Relaxed crystal structures

CaTa2O4 (Pbcm), relaxed in r2SCAN:
{"group": "Pbcm", "cell": {"a": 5.817, "b": 5.063, "c": 11.899}, "sites": [["Ca", "4c", 0.1866, 0.25, 0], ["Ta", "4d", 0.1268, 0.6002, 0.25], ["Ta", "4d", 0.6244, 0.5967, 0.25], ["O", "8e", 0.1186, 0.932, 0.1367], ["O", "8e", 0.6222, 0.9316, 0.1421]]}

CaTaNbO4 (Pma2), relaxed in r2SCAN:
{"group": "Pma2", "cell": {"a": 5.829, "b": 11.925, "c": 5.045}, "sites": [["Ca", "2c", 0.25, 0.7535, 0.1923], ["Ca", "2c", 0.25, 0.2542, 0.8084], ["Ta", "2a", 0, 0, 0.3445], ["Ta", "2c", 0.25, 0.9965, 0.8411], ["Nb", "2b", 0, 0.5, 0.6562], ["Nb", "2c", 0.25, 0.4964, 0.1597], ["O", "2c", 0.25, 0.6064, 0.4864], ["O", "2c", 0.25, 0.107, 0.514], ["O", "2c", 0.25, 0.3903, 0.4939], ["O", "2c", 0.25, 0.8897, 0.5075], ["O", "4d", 0.5045, 0.8875, 0.0078], ["O", "4d", 0.5043, 0.3879, 0.9927]]}

CaPtO2 (C2/m), relaxed in r2SCAN:
{"group": "C2/m", "cell": {"a": 6.865, "b": 3.155, "c": 6.112, "beta": 126.46}, "sites": [["Pt", "2a", 0, 0, 0], ["Ca", "2d", 0, 0.5, 0.5], ["O", "4i", 0.3217, 0, 0.738]]}

Ca3Ta4Nb2O12 (Cmm2), relaxed in r2SCAN:
{"group": "Cmm2", "cell": {"a": 5.824, "b": 35.814, "c": 5.041}, "sites": [["Ca", "2a", 0, 0, 0.195], ["Ca", "2b", 0, 0.5, 0.8106], ["Ca", "4e", 0, 0.1681, 0.806], ["Ca", "4e", 0, 0.3344, 0.19], ["Ta", "8f", 0.2498, 0.0835, 0.3422], ["Ta", "4e", 0, 0.0822, 0.8389], ["Ta", "4e", 0, 0.4153, 0.8389], ["Nb", "4c", 0.25, 0.25, 0.6539], ["Nb", "4e", 0, 0.2488, 0.1573], ["O", "4e", 0, 0.1191, 0.5118], ["O", "4e", 0, 0.4521, 0.5114], ["O", "4e", 0, 0.0467, 0.5045], ["O", "4e", 0, 0.3798, 0.5051], ["O", "8f", 0.2538, 0.046, 0.0063], ["O", "8f", 0.2453, 0.121, 0.0056], ["O", "4e", 0, 0.2854, 0.4841], ["O", "4e", 0, 0.2135, 0.4915], ["O", "8f", 0.2543, 0.2127, 0.9904]]}

Ca3Ta2Nb4O12 (Pmm2), relaxed in r2SCAN:
{"group": "Pmm2", "cell": {"a": 5.834, "b": 17.886, "c": 5.048}, "sites": [["Ca", "1a", 0, 0, 0.195], ["Ca", "1c", 0.5, 0, 0.8125], ["Ca", "2g", 0, 0.336, 0.8069], ["Ca", "2h", 0.5, 0.3298, 0.1909], ["Nb", "4i", 0.2498, 0.1665, 0.3432], ["Nb", "2g", 0, 0.1641, 0.8398], ["Nb", "2h", 0.5, 0.1691, 0.8398], ["Ta", "2f", 0.2516, 0.5, 0.6561], ["Ta", "1b", 0, 0.5, 0.1622], ["Ta", "1d", 0.5, 0.5, 0.157], ["O", "2g", 0, 0.2374, 0.5133], ["O", "2h", 0.5, 0.0957, 0.5127], ["O", "2g", 0, 0.0933, 0.5047], ["O", "2h", 0.5, 0.2396, 0.5053], ["O", "4i", 0.2535, 0.0918, 0.0073], ["O", "4i", 0.2454, 0.2413, 0.0067], ["O", "2h", 0.5, 0.4277, 0.4875], ["O", "2g", 0, 0.4274, 0.4927], ["O", "4i", 0.2514, 0.425, 0.993]]}

Ca3Ta4Nb2O12 (Pmm2), relaxed in r2SCAN:
{"group": "Pmm2", "cell": {"a": 5.825, "b": 17.917, "c": 5.04}, "sites": [["Ca", "1a", 0, 0, 0.195], ["Ca", "1c", 0.5, 0, 0.8106], ["Ca", "2g", 0, 0.3366, 0.8057], ["Ca", "2h", 0.5, 0.3305, 0.1903], ["Ta", "4i", 0.2498, 0.1668, 0.3422], ["Ta", "2g", 0, 0.1645, 0.8389], ["Ta", "2h", 0.5, 0.1694, 0.8389], ["Nb", "2f", 0.2516, 0.5, 0.6554], ["Nb", "1b", 0, 0.5, 0.1615], ["Nb", "1d", 0.5, 0.5, 0.1561], ["O", "2g", 0, 0.2381, 0.5118], ["O", "2h", 0.5, 0.0957, 0.5114], ["O", "2g", 0, 0.0933, 0.5045], ["O", "2h", 0.5, 0.2403, 0.5052], ["O", "4i", 0.2538, 0.0919, 0.0063], ["O", "4i", 0.2453, 0.2418, 0.0056], ["O", "2h", 0.5, 0.4281, 0.4866], ["O", "2g", 0, 0.4278, 0.4924], ["O", "4i", 0.2511, 0.4253, 0.9921]]}

Ca3Ta2Nb4O12 (Pmm2), relaxed in PBEsol:
{"group": "Pmm2", "cell": {"a": 5.811, "b": 17.757, "c": 5.028}, "sites": [["Ca", "1a", 0, 0, 0.195], ["Ca", "1c", 0.5, 0, 0.8132], ["Ca", "2g", 0, 0.3363, 0.8069], ["Ca", "2h", 0.5, 0.3294, 0.1904], ["Nb", "4i", 0.2497, 0.1664, 0.3433], ["Nb", "2g", 0, 0.1641, 0.84], ["Nb", "2h", 0.5, 0.169, 0.84], ["Ta", "2f", 0.2515, 0.5, 0.6557], ["Ta", "1b", 0, 0.5, 0.1614], ["Ta", "1d", 0.5, 0.5, 0.1566], ["O", "2g", 0, 0.2375, 0.5134], ["O", "2h", 0.5, 0.0955, 0.5129], ["O", "2g", 0, 0.0931, 0.505], ["O", "2h", 0.5, 0.2397, 0.5058], ["O", "4i", 0.2539, 0.0918, 0.0075], ["O", "4i", 0.245, 0.2412, 0.0067], ["O", "2h", 0.5, 0.4273, 0.4872], ["O", "2g", 0, 0.4271, 0.4916], ["O", "4i", 0.2515, 0.4248, 0.9926]]}

Ca3Ta2Nb4O12 (Pmc21), relaxed in r2SCAN:
{"group": "Pmc2_1", "cell": {"a": 15.798, "b": 5.767, "c": 5.816}, "sites": [["Ca", "2b", 0.5, 0.7378, 0.04], ["Ca", "4c", 0.2328, 0.7418, 1.0379], ["Ta", "4c", 0.3772, 0.7531, 0.5034], ["Nb", "4c", 0.1255, 0.7473, 0.5154], ["Nb", "2a", 0, 0.5003, 0.2684], ["Nb", "2a", 0, 0.0008, 0.7692], ["O", "2b", 0.5, 0.8406, 0.4632], ["O", "4c", 0.4032, 0.4721, 0.2672], ["O", "4c", 0.3605, 0.0288, 0.7134], ["O", "4c", 0.2607, 0.6833, 0.4912], ["O", "4c", 0.1347, 0.5002, 0.2647], ["O", "4c", 0.1412, -0.0027, 0.7685], ["O", "2a", 0, 0.7504, 0.0176]]}
